Relaxed surfaces of Cu4TeS3 (Pmn21)

Miller indices refer to the conventional cell with roughly a = 7.5 Å, b = 6.4 Å, c = 6.4 Å. A slab's termination, or an adsorbate's site, needn't be the most stable one. Unless it was free, the lattice is the bulk crystal's, which may come from another functional.

A (100) slab (16 Cu, 12 S and 4 Te atoms), relaxed in r2SCAN+rVV10 with the first 16 atoms held:
32
Lattice="6.4162 0 0 0 6.2855 0 0 0 27.365" pbc="T T F"
Cu 2.915 4.07 10.817
S 3.905 2.073 11.016
S 0.697 4.213 11.018
Cu 6.123 2.216 11.217
S 0.707 1.088 12.861
Cu 2.915 1.307 12.861
Te 3.88 5.263 12.861
Cu 6.386 5.254 12.861
Cu 6.123 2.216 14.505
S 3.905 2.073 14.705
S 0.697 4.213 14.703
Cu 2.915 4.07 14.904
Te 0.672 1.023 16.548
Cu 3.178 1.032 16.548
Cu 6.123 4.978 16.548
S 3.915 5.197 16.548
S 4.013 1.91 7.123
S 1.102 4.208 7.487
Cu 5.903 2.784 7.627
Cu 3.239 3.714 8.054
Te 0.669 1.067 9.085
Cu 3.216 1.141 9.073
Cu 6.169 4.985 9.075
S 4.004 5.342 9.332
S 0.82 4.093 18.276
S 3.882 2.108 18.422
Cu 3.041 4.222 18.402
Cu 6.097 2.207 18.637
Cu 0.298 5.816 19.485
Cu 2.691 0.737 19.707
Te 4.34 5.27 20.333
S 0.756 1.404 20.421

A (012) slab (32 Cu, 24 S and 8 Te atoms), relaxed in r2SCAN+rVV10 with the first 26 atoms held:
64
Lattice="7.3745 0 0 0 14.1138 0 0 0 25.2769" pbc="T T F"
S 1.845 7.576 10.521
S 5.53 7.576 10.521
S 0 1.391 10.978
Te 3.687 1.465 10.977
Cu 3.687 3.979 11.176
Cu 0 3.614 11.285
Cu 2.043 11.845 11.589
Cu 5.331 11.845 11.589
Te 0 10.344 11.907
S 3.687 10.387 11.968
S 1.843 4.211 12.406
S 5.532 4.211 12.406
Cu 1.644 6.44 12.432
Cu 5.731 6.44 12.432
Cu 0 0.192 12.845
Cu 3.687 0.318 13.204
S 1.845 13.174 13.379
S 5.53 13.174 13.379
S 0 6.989 13.835
Te 3.687 7.064 13.834
Cu 3.687 9.578 14.034
Cu 0 9.213 14.142
Cu 2.043 3.33 14.446
Cu 5.331 3.33 14.446
Te 0 1.828 14.764
S 3.687 1.871 14.825
S 1.961 1.683 7.503
S 5.393 1.65 7.533
Te 3.063 9.662 7.905
Cu 7.361 2.244 7.981
S 0.643 9.698 8.038
Cu 3.677 2.594 8.512
Te 0.003 4.643 8.661
S 3.689 4.725 8.984
Cu 0.07 11.35 9.439
Cu 5.739 0.745 9.532
Cu 1.644 0.828 9.528
Cu 3.708 11.454 9.541
S 5.609 12.603 9.497
S 1.863 12.722 9.569
Cu 7.359 8.71 9.93
Cu 5.479 5.431 10.042
Cu 1.9 5.432 10.055
Cu 3.689 8.875 10.251
S 1.805 10.038 15.119
S 5.568 10.035 15.127
Cu 1.745 12.23 15.427
Cu 5.621 12.23 15.431
Cu 0.001 6.105 15.905
S 1.808 4.827 16.125
S 5.568 4.827 16.124
Cu 3.688 6.004 16.233
Cu 5.079 8.645 16.723
Cu 2.298 8.656 16.719
S 7.372 12.726 16.651
Cu 1.593 2.787 16.848
Cu 5.781 2.791 16.853
Cu 3.691 1.112 16.999
Te 3.686 12.695 17.029
Cu 0 0.725 17.161
Te 0.005 7.925 17.658
S 3.681 7.51 17.904
S 1.873 1.209 18.27
S 5.504 1.214 18.275

A (021) slab (32 Cu, 24 S and 8 Te atoms), relaxed in r2SCAN+rVV10 with the first 22 atoms held:
64
Lattice="7.3745 0 0 0 14.2892 0 0 0 26.4503" pbc="T T F"
Cu 0 3.246 11.063
Cu 3.687 3.604 11.194
S 1.843 3.051 12.317
S 5.532 3.051 12.317
S 0 10.178 12.305
Te 3.687 10.238 12.349
S 1.845 6.873 12.828
S 5.53 6.873 12.828
Te 0 14.019 12.775
S 3.687 14.017 12.849
Cu 0 8.099 13.08
Cu 2.043 1.122 13.421
Cu 5.331 1.122 13.421
Cu 3.687 7.984 13.443
Cu 1.644 4.819 13.676
Cu 5.731 4.819 13.676
Cu 0 11.773 13.885
Cu 3.687 12.131 14.017
S 0 4.416 15.128
S 1.843 11.578 15.14
S 5.532 11.578 15.14
Te 3.687 4.476 15.172
S 3.779 10.871 6.765
Te 0.082 11.264 6.967
Cu 2.326 11.731 8.106
Cu 5.228 11.714 8.137
Cu 3.724 9.468 8.451
Cu 0.044 9.472 8.7
Te 3.072 1.675 9.51
S 1.934 8.632 9.466
S 5.52 8.69 9.499
S 0.661 1.595 9.617
Te 7.354 5.389 9.735
S 3.725 5.447 10.057
S 1.811 12.539 10.054
S 5.557 12.683 10.075
Cu 0.012 13.883 10.257
Cu 1.983 6.688 10.593
Cu 5.4 6.755 10.595
Cu 3.652 13.748 10.618
Cu 1.656 10.428 10.811
Cu 5.73 10.531 10.799
Cu 3.706 2.045 15.586
Cu 7.338 2.311 15.62
Te 7.26 8.222 15.627
S 3.581 8.296 15.631
S 5.592 0.989 15.706
S 1.771 1.067 15.666
Cu 1.959 9.691 16.313
Cu 5.238 9.718 16.329
Cu 1.665 13.315 16.576
Cu 5.715 13.222 16.709
Cu 7.241 5.837 16.834
Cu 3.348 6.401 16.873
S 5.219 5.44 17.683
Cu 5.55 7.587 17.652
Cu 1.36 7.834 17.89
S 1.661 5.728 18.139
S 0.065 13.121 18.071
Cu 6.957 11.031 18.241
Te 3.619 13.19 18.192
Cu 3.578 10.697 18.314
S 1.523 9.914 18.546
S 5.398 9.527 18.681
